Relaxed structures: I41/amd Sn(100) on I41/amd YSi2(001)

5 cells of Sn(100) on 6 of YSi2(001), with [01-2] along [2-10]; the film is strained by +3.0% and −2.1% in the plane and +0.4% along its normal. The learned potential PET-MAD placed the film on the substrate, for up to three pairs of terminations. DFT then relaxed up to 6 Å on each side of the interface, with the rest of the substrate held and the rest of the film rigid, and the same atoms of each slab alone.

The interface (Si48Sn40Y24), relaxed in r2SCAN+rVV10:
112
Lattice="3.9527 7.9054 0 -7.9054 7.9054 0 0 0 38.4" pbc="T T F"
Si -1.973 3.947 7.199
Si -5.926 7.9 7.199
Si -1.973 7.899 7.199
Si 1.979 7.899 7.199
Si -5.926 11.852 7.199
Si -1.973 11.852 7.199
Y 0.004 1.974 8.295
Y -3.948 5.926 8.295
Y 0.004 5.926 8.295
Y -3.948 9.879 8.295
Y 0.004 9.879 8.295
Y -3.948 13.832 8.295
Si -1.973 3.949 9.486
Si -5.926 7.902 9.486
Si -1.973 7.902 9.486
Si 1.98 7.902 9.486
Si -5.926 11.854 9.486
Si -1.973 11.854 9.486
Si -1.973 1.973 10.736
Si -5.926 5.926 10.736
Si -1.973 5.926 10.736
Si 1.98 5.926 10.736
Si -5.926 9.879 10.736
Si -1.973 9.879 10.736
Y 0 3.952 11.927
Y -3.953 7.904 11.927
Y 0 7.904 11.927
Y 3.953 7.904 11.927
Y -3.953 11.857 11.927
Y 0 11.857 11.927
Si -1.976 1.976 13.045
Si -5.929 5.929 13.045
Si -1.976 5.929 13.045
Si 1.976 5.929 13.045
Si -5.929 9.882 13.045
Si -1.976 9.882 13.045
Si 0 1.976 14.296
Si -3.953 5.929 14.296
Si 0 5.929 14.296
Si -3.953 9.882 14.296
Si 0 9.882 14.296
Si -3.953 13.835 14.296
Y -1.977 7.908 15.447
Y 1.98 7.904 15.444
Y -1.97 11.866 15.45
Y -1.975 3.953 15.455
Y -5.927 7.905 15.463
Y -5.931 11.851 15.451
Si 0 1.94 16.666
Si 0.005 5.891 16.656
Si -3.948 5.961 16.667
Si -3.953 9.858 16.664
Si 0.001 9.924 16.657
Si -3.946 13.858 16.665
Si 0.005 7.907 17.82
Si 0.003 3.924 17.898
Si -3.947 3.982 17.907
Si -3.948 11.858 17.872
Si -3.947 7.909 17.961
Si -3.95 15.805 17.965
Y -5.912 5.929 19.033
Y -1.959 5.926 18.999
Y 1.973 5.923 18.997
Y -5.937 9.878 19.027
Y -1.963 9.888 19.001
Y 1.97 9.886 18.997
Si 0.007 7.905 20.135
Si -3.954 11.856 20.206
Si 0.012 4.035 20.252
Si -3.979 8.007 20.336
Si 0.004 11.769 20.267
Si -3.904 15.706 20.343
Sn 0.155 1.962 22.144
Sn -4.057 5.949 22.147
Sn 1.77 7.668 22.194
Sn -1.738 8.162 22.207
Sn 2.173 4.62 22.347
Sn -2.135 11.217 22.328
Sn -4.764 9.589 22.519
Sn -3.095 14.143 22.531
Sn -1.043 5.177 22.58
Sn 1.114 10.665 22.582
Sn 0.068 2.251 25.357
Sn -3.959 5.669 25.356
Sn 1.631 7.245 25.356
Sn -1.571 8.58 25.359
Sn -4.631 8.751 25.392
Sn -2.406 11.668 25.367
Sn -5.431 12.054 25.37
Sn -3.216 14.985 25.397
Sn -0.893 5.528 25.48
Sn 0.953 10.293 25.477
Sn 0.084 1.685 28.375
Sn -0.707 4.847 28.375
Sn -3.979 6.228 28.372
Sn 1.555 7.809 28.372
Sn -1.497 8.009 28.375
Sn -4.77 9.39 28.372
Sn 0.764 10.972 28.372
Sn -2.288 11.172 28.375
Sn -5.56 12.553 28.372
Sn -3.078 14.334 28.375
Sn 0.012 2.197 31.313
Sn -0.778 5.359 31.313
Sn -3.888 5.733 31.315
Sn 1.646 7.314 31.315
Sn -1.569 8.521 31.313
Sn -4.679 8.895 31.315
Sn 0.855 10.476 31.315
Sn -2.359 11.684 31.313
Sn -5.469 12.057 31.315
Sn -3.15 14.846 31.313

The strained slab of I41/amd Sn(100) alone (Sn40), relaxed in r2SCAN+rVV10:
40
Lattice="3.9527 7.9054 0 -7.9054 7.9054 0 0 0 22.4" pbc="T T F"
Sn 0.07 1.761 6.75
Sn -0.72 4.923 6.75
Sn -3.938 6.161 6.747
Sn 1.596 7.742 6.747
Sn -1.511 8.086 6.75
Sn -4.728 9.323 6.747
Sn 0.805 10.904 6.747
Sn -2.301 11.248 6.75
Sn -5.519 12.485 6.747
Sn -3.092 14.41 6.75
Sn -0.006 2.226 9.688
Sn -0.796 5.388 9.688
Sn -3.866 5.697 9.686
Sn 1.668 7.278 9.686
Sn -1.587 8.55 9.688
Sn -4.656 8.859 9.686
Sn 0.878 10.44 9.686
Sn -2.377 11.712 9.688
Sn -5.447 12.021 9.686
Sn -3.168 14.874 9.688
Sn 0.093 1.686 12.664
Sn -0.697 4.848 12.664
Sn -3.97 6.229 12.662
Sn 1.564 7.81 12.662
Sn -1.488 8.01 12.664
Sn -4.76 9.391 12.662
Sn 0.773 10.972 12.662
Sn -2.279 11.172 12.664
Sn -5.551 12.553 12.662
Sn -3.069 14.335 12.664
Sn 0.021 2.198 15.602
Sn -0.769 5.36 15.602
Sn -3.879 5.734 15.604
Sn 1.655 7.315 15.604
Sn -1.56 8.522 15.602
Sn -4.669 8.896 15.604
Sn 0.864 10.477 15.604
Sn -2.35 11.684 15.602
Sn -5.46 12.058 15.604
Sn -3.141 14.847 15.602
